Relaxed structures from a DFT study of thiophene adsorbed on methylated amorphous SiO2 (a model of SiOCH), with 2.8 Si-CH3 and 1.4 OH per nm²

They can include metastable forms and reference structures, such as a clean host or a free molecule. Learned potentials proposed many of the starting structures, and made any amorphous part.

A slab (C8H24O56SSi29), relaxed in r2SCAN+rVV10 with the first 34 atoms held:
118
Lattice="12.0481 0 0 -0.1842 12.0409 0 0 0 30" pbc="T T F"
H 6.495 8.504 6
H 1.397 2.37 6.221
H 5.891 4.253 6.189
H 11.44 11.547 6.236
O 0.269 11.59 6.618
O 0.771 2.226 6.933
O 8.161 3.645 7.092
H 10.634 4.226 7.212
Si 6.606 3.958 7.436
Si 6.571 8.685 7.449
Si 0.771 0.764 7.654
O 7.192 10.182 7.744
H 2.94 4.14 7.884
Si 9.444 3.98 8.027
O 5.941 2.668 8.148
O 7.549 7.546 8.092
O 5.076 8.57 8.086
O 2.237 0.405 8.21
O 6.488 5.182 8.481
O 9.145 0.083 8.704
O 11.695 0.874 8.784
O 9.067 5.368 8.81
O 3.884 10.753 8.875
O 9.703 2.679 8.951
Si 7.654 6.183 8.968
Si 7.948 10.878 9
Si 3.326 0.06 9.346
Si 10.2 1.178 9.301
Si 4.285 9.267 9.312
O 8.806 9.659 9.647
O 2.968 8.441 9.835
O 6.863 11.426 10.101
O 5.329 9.28 10.562
O 2.308 11.819 10.685
Si 3.013 4.295 9.33
O 3.01 5.888 9.475
O 4.473 1.163 9.662
Si 5.366 2.514 9.669
O 4.381 3.743 9.993
O 1.797 3.584 10.134
O 7.307 6.459 10.519
Si 2.845 7.025 10.58
O 6.533 2.623 10.81
O 10.323 1.087 10.904
Si 9.201 9.479 11.213
O 1.399 6.805 11.282
O 11.721 3.262 11.532
O 10.68 10.021 11.485
O 4.129 7.034 11.588
Si 1.292 3.314 11.652
O 9.015 7.966 11.72
Si 7.093 11.468 11.714
Si 10.462 2.337 11.923
O 9.035 3.159 11.863
Si 4.965 8.405 11.919
Si 7.576 2.413 12.037
Si 7.671 7.09 11.956
Si 1.999 0.291 12.131
O 7.935 0.847 12.067
O 8.174 10.35 12.095
O 1.959 1.928 12.206
O 0.312 11.824 12.338
O 6.404 7.963 12.518
O 1.687 4.581 12.611
Si 1.159 6.126 12.743
O 5.863 11.269 12.742
Si 11.426 10.602 12.795
O 3.976 9.258 12.866
O 7.995 5.97 13.049
O 0.258 9.352 13.312
O 2.74 11.629 13.263
O 10.755 1.827 13.414
O 11.704 6.123 13.353
O 7.067 2.766 13.534
H 9.201 3.895 13.742
O 1.937 7.176 13.728
O 10.381 11.245 13.874
H 4.161 4.904 14.015
Si 3.354 10.287 13.959
H 3.825 2.297 14.215
Si 1.139 8.475 14.355
Si 5.968 11.25 14.408
Si 10.317 0.7 14.494
O 9.162 4.279 14.629
Si 8.51 5.782 14.586
H 7.064 9.117 14.701
H 8.28 10.386 14.723
O 6.232 0.731 14.922
O 8.783 1.05 14.858
Si 7.368 1.885 14.914
C 3.894 4.387 14.927
Si 11.317 6.467 14.937
O 2.27 9.498 14.879
O 4.532 10.724 14.948
C 3.722 3.031 14.998
O 9.731 6.808 14.952
C 7.274 10.13 15.047
O 0.087 7.827 15.398
H 6.273 5.468 15.534
H 11.393 4.15 15.702
H 6.847 7.128 15.722
O 11.273 0.758 15.797
C 7.144 6.078 15.77
H 0.879 4.987 16.02
C 11.839 5.087 16.034
H 7.243 10.135 16.14
C 3.68 5.027 16.174
H 11.31 1.572 16.302
H 3.763 6.095 16.329
C 7.195 2.798 16.493
H 6.275 3.383 16.511
S 3.298 2.537 16.579
H 8.039 3.447 16.707
H 7.443 5.868 16.798
H 11.537 5.275 17.067
C 3.352 4.143 17.168
H 7.117 2.046 17.283
H 3.136 4.351 18.204

A slab (C8H24O56SSi29), relaxed in r2SCAN+rVV10 with the first 34 atoms held:
118
Lattice="12.0481 0 0 -0.1842 12.0409 0 0 0 30" pbc="T T F"
H 6.495 8.504 6
H 1.397 2.37 6.221
H 5.891 4.253 6.189
H 11.44 11.547 6.236
O 0.269 11.59 6.618
O 0.771 2.226 6.933
O 8.161 3.645 7.092
H 10.634 4.226 7.212
Si 6.606 3.958 7.436
Si 6.571 8.685 7.449
Si 0.771 0.764 7.654
O 7.192 10.182 7.744
H 2.94 4.14 7.884
Si 9.444 3.98 8.027
O 5.941 2.668 8.148
O 7.549 7.546 8.092
O 5.076 8.57 8.086
O 2.237 0.405 8.21
O 6.488 5.182 8.481
O 9.145 0.083 8.704
O 11.695 0.874 8.784
O 9.067 5.368 8.81
O 3.884 10.753 8.875
O 9.703 2.679 8.951
Si 7.654 6.183 8.968
Si 7.948 10.878 9
Si 3.326 0.06 9.346
Si 10.2 1.178 9.301
Si 4.285 9.267 9.312
O 8.806 9.659 9.647
O 2.968 8.441 9.835
O 6.863 11.426 10.101
O 5.329 9.28 10.562
O 2.308 11.819 10.685
Si 3.015 4.297 9.329
O 3.017 5.891 9.473
O 4.474 1.162 9.661
Si 5.366 2.513 9.669
O 4.38 3.741 9.994
O 1.795 3.594 10.135
O 7.306 6.458 10.519
Si 2.846 7.025 10.58
O 6.531 2.619 10.813
O 10.323 1.089 10.904
Si 9.2 9.478 11.213
O 1.399 6.802 11.279
O 11.718 3.269 11.528
O 10.677 10.023 11.485
O 4.128 7.035 11.59
Si 1.289 3.319 11.651
O 9.015 7.964 11.719
Si 7.093 11.467 11.714
Si 10.462 2.34 11.921
O 9.034 3.159 11.862
Si 4.966 8.405 11.919
Si 7.578 2.41 12.038
Si 7.671 7.088 11.956
Si 1.997 0.295 12.129
O 7.937 0.844 12.069
O 8.172 10.346 12.096
O 1.954 1.93 12.196
O 0.31 11.828 12.333
O 6.404 7.963 12.517
O 1.684 4.582 12.616
Si 1.156 6.128 12.742
O 5.861 11.268 12.74
Si 11.424 10.607 12.792
O 3.978 9.258 12.868
O 7.99 5.969 13.051
O 11.699 6.129 13.349
O 0.259 9.358 13.308
O 2.735 11.628 13.261
O 10.758 1.832 13.412
O 7.071 2.761 13.537
H 4.088 2.81 13.701
O 1.933 7.181 13.724
H 9.197 3.898 13.75
O 10.383 11.25 13.874
Si 3.352 10.288 13.955
H 4.064 5.362 14.335
Si 1.136 8.479 14.352
Si 5.97 11.243 14.405
Si 10.326 0.706 14.495
O 9.153 4.282 14.636
Si 8.503 5.785 14.59
C 3.854 3.187 14.686
H 7.08 9.108 14.655
H 8.277 10.391 14.749
O 6.252 0.718 14.927
O 8.796 1.06 14.869
Si 7.375 1.884 14.919
Si 11.311 6.474 14.933
O 9.725 6.813 14.948
O 2.269 9.5 14.879
O 4.526 10.733 14.947
C 3.851 4.561 15.032
C 7.268 10.112 15.039
O 0.082 7.833 15.394
H 6.268 5.476 15.553
C 3.534 2.377 15.741
H 11.354 4.165 15.733
H 6.842 7.138 15.721
O 11.29 0.763 15.793
H 3.484 1.3 15.765
C 7.141 6.088 15.777
H 0.87 4.968 15.973
C 11.834 5.096 16.032
H 7.208 10.082 16.129
H 11.306 1.568 16.313
C 3.538 4.771 16.348
C 7.187 2.8 16.494
H 6.268 3.388 16.497
H 8.03 3.447 16.719
H 7.448 5.889 16.805
H 3.464 5.708 16.878
H 11.581 5.307 17.074
S 3.24 3.292 17.157
H 7.094 2.052 17.286

A slab (C8H24O56SSi29), relaxed in r2SCAN+rVV10 with the first 34 atoms held:
118
Lattice="12.0481 0 0 -0.1842 12.0409 0 0 0 30" pbc="T T F"
H 6.495 8.504 6
H 1.397 2.37 6.221
H 5.891 4.253 6.189
H 11.44 11.547 6.236
O 0.269 11.59 6.618
O 0.771 2.226 6.933
O 8.161 3.645 7.092
H 10.634 4.226 7.212
Si 6.606 3.958 7.436
Si 6.571 8.685 7.449
Si 0.771 0.764 7.654
O 7.192 10.182 7.744
H 2.94 4.14 7.884
Si 9.444 3.98 8.027
O 5.941 2.668 8.148
O 7.549 7.546 8.092
O 5.076 8.57 8.086
O 2.237 0.405 8.21
O 6.488 5.182 8.481
O 9.145 0.083 8.704
O 11.695 0.874 8.784
O 9.067 5.368 8.81
O 3.884 10.753 8.875
O 9.703 2.679 8.951
Si 7.654 6.183 8.968
Si 7.948 10.878 9
Si 3.326 0.06 9.346
Si 10.2 1.178 9.301
Si 4.285 9.267 9.312
O 8.806 9.659 9.647
O 2.968 8.441 9.835
O 6.863 11.426 10.101
O 5.329 9.28 10.562
O 2.308 11.819 10.685
Si 3.015 4.298 9.329
O 3.011 5.892 9.472
O 4.472 1.164 9.663
Si 5.367 2.514 9.67
O 4.381 3.744 9.992
O 1.799 3.593 10.14
O 7.304 6.464 10.516
Si 2.846 7.025 10.582
O 6.531 2.624 10.815
O 10.324 1.089 10.903
Si 9.199 9.482 11.215
O 1.403 6.797 11.289
O 11.722 3.267 11.53
O 10.673 10.037 11.491
O 4.132 7.033 11.586
Si 1.292 3.32 11.656
O 9.016 7.968 11.72
Si 7.09 11.466 11.715
Si 10.464 2.338 11.924
O 9.034 3.155 11.873
Si 4.964 8.404 11.918
Si 7.574 2.409 12.043
Si 7.67 7.093 11.953
Si 2.003 0.293 12.129
O 7.932 0.845 12.065
O 8.171 10.349 12.098
O 1.96 1.93 12.204
O 0.318 11.827 12.343
O 6.404 7.968 12.518
O 1.691 4.577 12.628
O 5.86 11.264 12.742
Si 1.157 6.123 12.752
Si 11.425 10.61 12.8
O 3.965 9.256 12.859
O 7.99 5.966 13.039
O 0.255 9.352 13.303
O 2.744 11.635 13.265
O 10.772 1.827 13.411
O 11.701 6.12 13.359
O 7.063 2.754 13.543
H 9.203 3.892 13.736
O 1.932 7.176 13.737
O 10.41 11.263 13.901
H 3.664 2.557 14.038
Si 3.352 10.284 13.956
Si 1.129 8.476 14.353
Si 5.969 11.239 14.409
Si 10.326 0.727 14.515
O 9.156 4.275 14.621
Si 8.499 5.773 14.578
H 7.085 9.111 14.685
H 8.284 10.396 14.735
O 8.78 1.025 14.849
O 6.23 0.719 14.926
Si 7.373 1.867 14.921
Si 11.3 6.468 14.941
O 9.711 6.808 14.947
O 2.256 9.508 14.876
O 4.534 10.705 14.946
C 7.279 10.122 15.045
C 3.413 2.786 15.06
H 3.897 4.88 15.248
O 0.069 7.835 15.392
H 6.261 5.411 15.493
C 3.537 3.976 15.722
C 7.109 6.047 15.745
H 6.785 7.088 15.686
H 0.074 1.004 15.839
H 11.362 4.157 15.776
O 11.163 0.937 15.881
H 0.851 4.996 16.04
S 2.789 1.568 16.088
C 11.813 5.107 16.061
H 7.236 10.113 16.137
C 7.206 2.766 16.507
H 6.261 3.309 16.554
H 8.03 3.443 16.707
H 7.396 5.846 16.778
C 3.124 3.893 17.078
H 11.528 5.328 17.092
H 7.182 2.005 17.291
C 2.681 2.646 17.416
H 3.147 4.724 17.771
H 2.309 2.299 18.367

A slab (C8H24O56SSi29), relaxed in r2SCAN+rVV10 with the first 34 atoms held:
118
Lattice="12.0481 0 0 -0.1842 12.0409 0 0 0 30" pbc="T T F"
H 6.495 8.504 6
H 1.397 2.37 6.221
H 5.891 4.253 6.189
H 11.44 11.547 6.236
O 0.269 11.59 6.618
O 0.771 2.226 6.933
O 8.161 3.645 7.092
H 10.634 4.226 7.212
Si 6.606 3.958 7.436
Si 6.571 8.685 7.449
Si 0.771 0.764 7.654
O 7.192 10.182 7.744
H 2.94 4.14 7.884
Si 9.444 3.98 8.027
O 5.941 2.668 8.148
O 7.549 7.546 8.092
O 5.076 8.57 8.086
O 2.237 0.405 8.21
O 6.488 5.182 8.481
O 9.145 0.083 8.704
O 11.695 0.874 8.784
O 9.067 5.368 8.81
O 3.884 10.753 8.875
O 9.703 2.679 8.951
Si 7.654 6.183 8.968
Si 7.948 10.878 9
Si 3.326 0.06 9.346
Si 10.2 1.178 9.301
Si 4.285 9.267 9.312
O 8.806 9.659 9.647
O 2.968 8.441 9.835
O 6.863 11.426 10.101
O 5.329 9.28 10.562
O 2.308 11.819 10.685
Si 3.014 4.295 9.329
O 3.012 5.889 9.474
O 4.473 1.163 9.661
Si 5.366 2.513 9.669
O 4.38 3.742 9.993
O 1.796 3.585 10.134
O 7.309 6.458 10.519
Si 2.846 7.025 10.58
O 6.534 2.623 10.808
O 10.323 1.088 10.904
Si 9.202 9.48 11.213
O 1.399 6.802 11.28
O 11.722 3.263 11.534
O 10.68 10.024 11.486
O 4.129 7.034 11.588
Si 1.293 3.315 11.652
O 9.016 7.967 11.72
Si 7.093 11.468 11.714
Si 10.461 2.338 11.924
O 9.035 3.16 11.862
Si 4.966 8.404 11.919
Si 7.576 2.414 12.035
Si 7.673 7.089 11.956
Si 1.999 0.29 12.132
O 7.933 0.848 12.068
O 8.175 10.351 12.095
O 1.961 1.928 12.206
O 0.313 11.824 12.34
O 6.404 7.963 12.518
O 1.692 4.581 12.612
Si 1.16 6.125 12.742
O 5.861 11.266 12.739
Si 11.424 10.604 12.797
O 3.975 9.256 12.866
O 8 5.972 13.051
O 0.252 9.353 13.317
O 2.74 11.628 13.263
O 10.752 1.829 13.415
O 11.705 6.12 13.352
O 7.066 2.771 13.531
H 9.197 3.89 13.75
O 1.936 7.177 13.725
O 10.378 11.249 13.875
H 3.719 2.618 14.034
Si 3.354 10.286 13.959
H 4.01 5.218 14.342
Si 1.138 8.474 14.355
Si 5.966 11.251 14.406
Si 10.312 0.703 14.495
O 9.156 4.275 14.635
Si 8.51 5.78 14.59
H 7.063 9.121 14.705
H 8.279 10.39 14.72
O 6.227 0.734 14.914
O 8.779 1.055 14.86
Si 7.362 1.888 14.911
Si 11.322 6.46 14.938
O 2.269 9.498 14.879
O 4.532 10.721 14.948
C 3.662 3.175 14.955
O 9.735 6.8 14.96
C 7.275 10.136 15.047
C 3.811 4.523 15.147
O 0.089 7.821 15.399
H 6.258 5.495 15.514
H 11.424 4.136 15.674
H 6.866 7.14 15.736
O 11.268 0.761 15.799
C 7.14 6.083 15.768
H 0.893 4.991 16.026
C 11.851 5.075 16.026
H 7.245 10.144 16.139
H 11.303 1.575 16.304
S 3.333 2.368 16.424
C 7.179 2.802 16.488
H 6.269 3.404 16.49
C 3.663 4.897 16.507
H 8.031 3.435 16.717
H 7.426 5.848 16.794
H 3.748 5.913 16.869
H 11.533 5.243 17.058
H 7.073 2.052 17.276
C 3.399 3.825 17.318
H 3.244 3.816 18.386

A slab (C8H24O56SSi29), relaxed in r2SCAN+rVV10 with the first 34 atoms held:
118
Lattice="12.0481 0 0 -0.1842 12.0409 0 0 0 30" pbc="T T F"
H 6.495 8.504 6
H 1.397 2.37 6.221
H 5.891 4.253 6.189
H 11.44 11.547 6.236
O 0.269 11.59 6.618
O 0.771 2.226 6.933
O 8.161 3.645 7.092
H 10.634 4.226 7.212
Si 6.606 3.958 7.436
Si 6.571 8.685 7.449
Si 0.771 0.764 7.654
O 7.192 10.182 7.744
H 2.94 4.14 7.884
Si 9.444 3.98 8.027
O 5.941 2.668 8.148
O 7.549 7.546 8.092
O 5.076 8.57 8.086
O 2.237 0.405 8.21
O 6.488 5.182 8.481
O 9.145 0.083 8.704
O 11.695 0.874 8.784
O 9.067 5.368 8.81
O 3.884 10.753 8.875
O 9.703 2.679 8.951
Si 7.654 6.183 8.968
Si 7.948 10.878 9
Si 3.326 0.06 9.346
Si 10.2 1.178 9.301
Si 4.285 9.267 9.312
O 8.806 9.659 9.647
O 2.968 8.441 9.835
O 6.863 11.426 10.101
O 5.329 9.28 10.562
O 2.308 11.819 10.685
Si 3.014 4.298 9.33
O 3.008 5.892 9.472
O 4.472 1.164 9.663
Si 5.367 2.515 9.67
O 4.382 3.745 9.991
O 1.799 3.594 10.142
O 7.304 6.465 10.516
Si 2.846 7.025 10.583
O 6.53 2.625 10.816
O 10.324 1.088 10.903
Si 9.2 9.481 11.214
O 1.403 6.798 11.291
O 11.721 3.267 11.531
O 10.674 10.036 11.489
O 4.132 7.033 11.585
Si 1.291 3.32 11.658
O 9.016 7.967 11.719
Si 7.09 11.465 11.715
Si 10.464 2.336 11.925
O 9.035 3.154 11.875
Si 4.964 8.404 11.918
Si 7.573 2.409 12.044
Si 7.67 7.093 11.953
Si 2.004 0.294 12.129
O 7.932 0.844 12.064
O 8.172 10.349 12.098
O 1.961 1.93 12.205
O 0.319 11.827 12.341
O 6.403 7.967 12.518
O 1.688 4.577 12.631
O 5.861 11.262 12.743
Si 1.155 6.124 12.754
Si 11.427 10.608 12.797
O 3.965 9.255 12.858
O 7.99 5.964 13.037
O 0.26 9.352 13.297
O 2.746 11.636 13.266
O 10.773 1.824 13.411
O 11.698 6.123 13.359
O 7.062 2.751 13.545
H 9.208 3.892 13.735
O 1.931 7.174 13.741
O 10.412 11.26 13.899
Si 3.352 10.284 13.955
H 3.696 2.458 14.074
Si 1.128 8.477 14.352
Si 5.971 11.236 14.41
Si 10.327 0.723 14.513
O 9.158 4.275 14.621
Si 8.496 5.77 14.576
H 7.076 9.105 14.705
H 8.283 10.383 14.723
O 8.781 1.019 14.845
O 6.231 0.716 14.929
Si 7.376 1.863 14.922
Si 11.296 6.473 14.941
O 9.706 6.808 14.949
O 2.256 9.508 14.875
O 4.535 10.703 14.946
C 7.28 10.12 15.048
C 3.416 2.706 15.084
H 3.908 4.8 15.255
O 0.063 7.842 15.389
H 6.269 5.37 15.496
H 6.742 7.066 15.646
C 3.532 3.905 15.732
C 7.098 6.037 15.735
H 0.073 0.999 15.842
H 11.359 4.165 15.787
O 11.161 0.931 15.881
H 0.853 5.002 16.028
S 2.759 1.508 16.116
C 11.815 5.115 16.062
H 7.249 10.128 16.14
C 7.217 2.759 16.511
H 6.263 3.284 16.574
H 8.032 3.451 16.7
H 7.385 5.873 16.775
C 3.085 3.846 17.078
H 11.544 5.344 17.096
H 7.22 1.996 17.293
C 2.627 2.607 17.426
H 3.098 4.688 17.758
H 2.23 2.276 18.372

A slab (C8H24O56SSi29), relaxed in r2SCAN+rVV10 with the first 34 atoms held:
118
Lattice="12.0481 0 0 -0.1842 12.0409 0 0 0 30" pbc="T T F"
H 6.495 8.504 6
H 1.397 2.37 6.221
H 5.891 4.253 6.189
H 11.44 11.547 6.236
O 0.269 11.59 6.618
O 0.771 2.226 6.933
O 8.161 3.645 7.092
H 10.634 4.226 7.212
Si 6.606 3.958 7.436
Si 6.571 8.685 7.449
Si 0.771 0.764 7.654
O 7.192 10.182 7.744
H 2.94 4.14 7.884
Si 9.444 3.98 8.027
O 5.941 2.668 8.148
O 7.549 7.546 8.092
O 5.076 8.57 8.086
O 2.237 0.405 8.21
O 6.488 5.182 8.481
O 9.145 0.083 8.704
O 11.695 0.874 8.784
O 9.067 5.368 8.81
O 3.884 10.753 8.875
O 9.703 2.679 8.951
Si 7.654 6.183 8.968
Si 7.948 10.878 9
Si 3.326 0.06 9.346
Si 10.2 1.178 9.301
Si 4.285 9.267 9.312
O 8.806 9.659 9.647
O 2.968 8.441 9.835
O 6.863 11.426 10.101
O 5.329 9.28 10.562
O 2.308 11.819 10.685
Si 3.015 4.298 9.329
O 3.011 5.892 9.471
O 4.472 1.164 9.663
Si 5.367 2.514 9.67
O 4.381 3.743 9.992
O 1.798 3.594 10.14
O 7.305 6.464 10.516
Si 2.846 7.025 10.582
O 6.532 2.624 10.814
O 10.325 1.089 10.904
Si 9.2 9.482 11.214
O 1.402 6.796 11.288
O 11.721 3.269 11.531
O 10.673 10.038 11.49
O 4.131 7.033 11.586
Si 1.291 3.32 11.656
O 9.017 7.968 11.719
Si 7.09 11.466 11.715
Si 10.465 2.338 11.925
O 9.035 3.154 11.875
Si 4.965 8.404 11.918
Si 7.573 2.409 12.043
Si 7.671 7.093 11.953
Si 2.004 0.293 12.13
O 7.933 0.844 12.064
O 8.171 10.348 12.098
O 1.959 1.929 12.203
O 0.32 11.825 12.345
O 6.404 7.966 12.518
O 1.691 4.578 12.629
O 5.86 11.263 12.742
Si 1.156 6.124 12.752
Si 11.423 10.609 12.8
O 3.965 9.255 12.858
O 7.995 5.966 13.038
O 0.25 9.351 13.306
O 2.746 11.636 13.265
O 10.774 1.826 13.411
O 11.7 6.121 13.358
O 7.06 2.753 13.542
H 9.204 3.891 13.734
O 1.932 7.177 13.735
O 10.407 11.264 13.899
H 3.674 2.503 14.034
Si 3.353 10.284 13.955
Si 1.128 8.476 14.353
Si 5.97 11.238 14.409
Si 10.325 0.727 14.514
O 9.153 4.271 14.621
Si 8.498 5.769 14.578
H 7.081 9.108 14.701
H 8.284 10.39 14.725
O 8.779 1.026 14.846
O 6.231 0.718 14.927
Si 7.372 1.867 14.92
Si 11.302 6.465 14.942
O 2.255 9.509 14.874
O 4.535 10.703 14.946
O 9.712 6.802 14.953
C 7.281 10.123 15.046
C 3.425 2.752 15.052
H 3.9 4.851 15.198
O 0.069 7.833 15.393
H 6.266 5.385 15.489
C 3.546 3.955 15.691
C 7.1 6.042 15.735
H 6.755 7.075 15.651
H 0.069 1.013 15.841
H 11.353 4.156 15.781
O 11.16 0.933 15.881
H 0.858 4.975 16.006
S 2.815 1.55 16.107
C 11.822 5.101 16.054
H 7.248 10.128 16.139
C 7.204 2.765 16.508
H 6.249 3.289 16.564
H 8.017 3.457 16.701
H 7.382 5.869 16.774
C 3.143 3.895 17.051
H 11.566 5.327 17.092
H 7.203 2.002 17.291
C 2.711 2.65 17.416
H 3.167 4.737 17.73
H 2.35 2.318 18.376
